Relaxed structures: Fm-3m TaC(100) on Fm-3m NaBr(100)

9 cells of TaC(100) on 5 of NaBr(100), with [01-1] along [01-3]; the film is strained by −1.5% and −1.5% in the plane and +0.6% along its normal. The learned potential PET-MAD placed the film on the substrate, for up to three pairs of terminations. DFT then relaxed up to 6 Å on each side of the interface, with the rest of the substrate held and the rest of the film rigid, and the same atoms of each slab alone.

The interface (35 Br, 54 C, 35 Na and 54 Ta atoms), relaxed in r2SCAN+rVV10:
178
Lattice="4.165 8.3299 0 -8.3299 4.165 0 0 0 46.08" pbc="T T F"
Br -2.081 2.077 6.915
Br -6.246 6.242 6.915
Br -2.081 6.242 6.915
Br 2.084 6.242 6.915
Br -2.081 10.407 6.915
Na -4.162 4.162 7.045
Na 0.003 4.162 7.045
Na -4.162 8.327 7.045
Na 0.003 8.327 7.045
Na -4.162 12.492 7.045
Na -2.074 2.085 9.906
Br -4.165 4.162 9.943
Br 0 4.162 9.943
Na -6.239 6.25 9.906
Na -2.074 6.25 9.906
Na 2.091 6.25 9.906
Br -4.165 8.327 9.943
Br 0 8.327 9.943
Na -2.074 10.415 9.906
Br -4.165 12.492 9.943
Na 0 0 12.876
Br -2.083 2.083 12.876
Na -4.165 4.165 12.876
Na 0 4.165 12.876
Br -6.247 6.247 12.876
Br -2.083 6.247 12.876
Br 2.083 6.247 12.876
Na -4.165 8.33 12.876
Na 0 8.33 12.876
Br -2.083 10.412 12.876
Br 0 0 15.821
Na -2.083 2.083 15.821
Br -4.165 4.165 15.821
Br 0 4.165 15.821
Na -6.247 6.247 15.821
Na -2.083 6.247 15.821
Na 2.083 6.247 15.821
Br -4.165 8.33 15.821
Br 0 8.33 15.821
Na -2.083 10.412 15.821
Na 0 0 18.766
Br -2.083 2.083 18.766
Na -4.165 4.165 18.766
Na 0 4.165 18.766
Br -6.247 6.247 18.766
Br -2.083 6.247 18.766
Br 2.083 6.247 18.766
Na -4.165 8.33 18.766
Na 0 8.33 18.766
Br -2.083 10.412 18.766
Br 0.006 0.011 21.725
Na -2.069 2.065 21.743
Br -4.145 4.145 21.702
Br -0.024 4.175 21.694
Na -6.245 6.248 21.709
Na -2.102 6.259 21.742
Na 2.093 6.252 21.694
Br -4.172 8.321 21.727
Br 0.001 8.327 21.723
Na -2.094 10.402 21.687
Na 0.038 4.148 24.573
Na -4.215 4.184 24.598
Br -6.248 6.262 24.623
Br 2.045 6.291 24.587
Br -2.051 10.366 24.57
Na 0.002 8.337 24.672
Na 4.141 8.289 24.731
Br -1.988 2.099 24.827
Br -2.172 6.193 24.784
Na -4.137 8.343 24.758
C 3.415 8.228 27.745
C -3.546 8.251 27.731
C 0.627 2.699 27.837
C -4.926 5.445 27.83
C -0.74 6.853 27.848
C 0.606 9.623 27.826
C -2.15 4.077 27.856
C 2.007 5.453 27.903
C -2.144 11.025 27.913
Ta -1.464 1.99 27.986
Ta -2.835 6.16 27.996
Ta -5.627 7.536 28.045
Ta 1.326 7.535 28.05
Ta -4.237 3.376 28.079
Ta -7.001 4.774 28.056
Ta -0.064 4.771 28.082
Ta -1.459 8.941 28.051
Ta -4.233 10.322 28.055
C -1.463 2.014 30.094
C -4.254 3.376 30.131
C -6.977 4.756 30.122
C -0.049 4.777 30.132
C -2.831 6.13 30.097
C 1.304 7.513 30.119
C -5.653 7.552 30.117
C -1.437 8.96 30.12
C -4.232 10.326 30.124
Ta 0.586 2.642 30.206
Ta -2.15 4.066 30.207
Ta -4.885 5.513 30.206
Ta 2.064 5.466 30.21
Ta -0.816 6.875 30.206
Ta -3.532 8.206 30.208
Ta 3.39 8.278 30.207
Ta 0.684 9.61 30.205
Ta -2.191 10.997 30.211
Ta -1.454 1.98 32.321
Ta -7.03 4.778 32.34
Ta -2.849 6.169 32.322
Ta -5.598 7.537 32.336
Ta 1.335 7.566 32.337
Ta -1.468 8.914 32.339
Ta -4.233 10.319 32.344
C 0.636 2.698 32.413
Ta -4.212 3.384 32.352
C -2.149 4.076 32.418
Ta -0.084 4.76 32.354
C -4.935 5.448 32.411
C 2.003 5.459 32.417
C -0.746 6.844 32.412
C -3.54 8.248 32.411
C 3.408 8.229 32.41
C 0.612 9.632 32.411
C -2.139 11.021 32.418
C -1.455 1.991 34.612
Ta 0.627 2.685 34.612
C -4.232 3.379 34.612
Ta -2.149 4.073 34.612
C -7.008 4.768 34.612
C -0.067 4.768 34.612
Ta -4.926 5.462 34.612
Ta 2.015 5.462 34.612
C -2.844 6.156 34.612
Ta -0.761 6.85 34.612
C -5.62 7.544 34.612
C 1.321 7.544 34.612
Ta -3.538 8.238 34.612
Ta 3.404 8.238 34.612
C -1.455 8.932 34.612
Ta 0.627 9.627 34.612
C -4.232 10.321 34.612
Ta -2.149 11.015 34.612
Ta -1.455 1.992 36.791
Ta -4.232 3.38 36.791
Ta -7.008 4.769 36.791
Ta -0.067 4.769 36.791
Ta -2.844 6.157 36.791
Ta -5.62 7.545 36.791
Ta 1.321 7.545 36.791
Ta -1.455 8.934 36.791
Ta -4.232 10.322 36.791
C 0.627 2.685 36.869
C -2.15 4.073 36.869
C -4.926 5.462 36.869
C 2.015 5.462 36.869
C -0.762 6.85 36.869
C -3.538 8.238 36.869
C 3.403 8.238 36.869
C 0.627 9.627 36.869
C -2.15 11.015 36.869
Ta 0.631 2.689 38.936
Ta -2.146 4.077 38.936
Ta -4.923 5.466 38.936
Ta 2.019 5.466 38.936
Ta -0.758 6.854 38.936
Ta -3.534 8.242 38.936
Ta 3.407 8.242 38.936
Ta 0.631 9.631 38.936
Ta -2.146 11.019 38.936
C -1.451 1.993 39.173
C -4.228 3.382 39.173
C -7.005 4.77 39.173
C -0.063 4.77 39.173
C -2.84 6.158 39.173
C -5.616 7.547 39.173
C 1.325 7.547 39.173
C -1.451 8.935 39.173
C -4.228 10.323 39.173

The strained slab of Fm-3m TaC(100) alone (54 C and 54 Ta atoms), relaxed in r2SCAN+rVV10:
108
Lattice="4.165 8.3299 0 -8.3299 4.165 0 0 0 25.6" pbc="T T F"
C 0.628 2.683 7.134
C -2.149 4.071 7.134
C -4.926 5.459 7.135
C 2.016 5.459 7.134
C -0.761 6.848 7.134
C -3.538 8.236 7.134
C 3.404 8.236 7.134
C 0.627 9.624 7.134
C -2.149 11.013 7.134
Ta -1.455 1.988 7.356
Ta -4.231 3.377 7.356
Ta -7.008 4.765 7.356
Ta -0.067 4.765 7.356
Ta -2.843 6.154 7.356
Ta -5.62 7.542 7.356
Ta 1.322 7.542 7.356
Ta -1.455 8.93 7.356
Ta -4.231 10.318 7.356
C -1.454 1.989 9.42
C -4.231 3.377 9.421
C -7.007 4.765 9.421
C -0.065 4.765 9.42
C -2.843 6.155 9.421
C -5.619 7.541 9.421
C 1.322 7.542 9.421
C -1.454 8.93 9.421
C -4.231 10.319 9.421
Ta 0.629 2.682 9.529
Ta -2.149 4.072 9.529
Ta -4.924 5.458 9.529
Ta 2.017 5.459 9.529
Ta -0.76 6.847 9.529
Ta -3.537 8.237 9.53
Ta 3.405 8.236 9.529
Ta 0.629 9.624 9.529
Ta -2.148 11.012 9.529
Ta -1.456 1.986 11.644
Ta -4.232 3.374 11.645
Ta -7.008 4.761 11.644
Ta -0.067 4.762 11.644
Ta -2.844 6.151 11.645
Ta -5.621 7.539 11.645
Ta 1.321 7.539 11.645
Ta -1.456 8.927 11.644
Ta -4.232 10.316 11.645
C 0.627 2.679 11.725
C -2.15 4.069 11.725
C -4.926 5.457 11.725
C 2.015 5.457 11.726
C -0.761 6.845 11.725
C -3.538 8.234 11.726
C 3.404 8.234 11.725
C 0.627 9.621 11.725
C -2.149 11.009 11.725
C -1.455 1.988 13.917
Ta 0.627 2.682 13.917
C -4.232 3.376 13.917
Ta -2.149 4.071 13.917
C -7.008 4.765 13.917
C -0.067 4.765 13.917
Ta -4.926 5.459 13.917
Ta 2.015 5.459 13.917
C -2.844 6.153 13.917
Ta -0.761 6.847 13.917
C -5.62 7.541 13.917
C 1.321 7.541 13.917
Ta -3.538 8.235 13.917
Ta 3.404 8.235 13.917
C -1.455 8.93 13.917
Ta 0.627 9.624 13.917
C -4.232 10.318 13.917
Ta -2.149 11.012 13.917
Ta -1.455 1.989 16.096
Ta -4.232 3.377 16.096
Ta -7.008 4.766 16.096
Ta -0.067 4.766 16.096
Ta -2.844 6.154 16.096
Ta -5.62 7.542 16.096
Ta 1.321 7.542 16.096
Ta -1.455 8.931 16.096
Ta -4.232 10.319 16.096
C 0.627 2.682 16.174
C -2.15 4.07 16.174
C -4.926 5.459 16.174
C 2.015 5.459 16.174
C -0.762 6.847 16.174
C -3.538 8.235 16.174
C 3.403 8.235 16.174
C 0.627 9.624 16.174
C -2.15 11.012 16.174
Ta 0.631 2.686 18.242
Ta -2.146 4.074 18.242
Ta -4.923 5.463 18.242
Ta 2.019 5.463 18.242
Ta -0.757 6.851 18.242
Ta -3.534 8.239 18.242
Ta 3.407 8.239 18.242
Ta 0.631 9.628 18.242
Ta -2.146 11.016 18.242
C -1.451 1.99 18.478
C -4.228 3.379 18.478
C -7.005 4.767 18.478
C -0.063 4.767 18.478
C -2.84 6.155 18.478
C -5.616 7.544 18.478
C 1.325 7.544 18.478
C -1.451 8.932 18.478
C -4.228 10.32 18.478
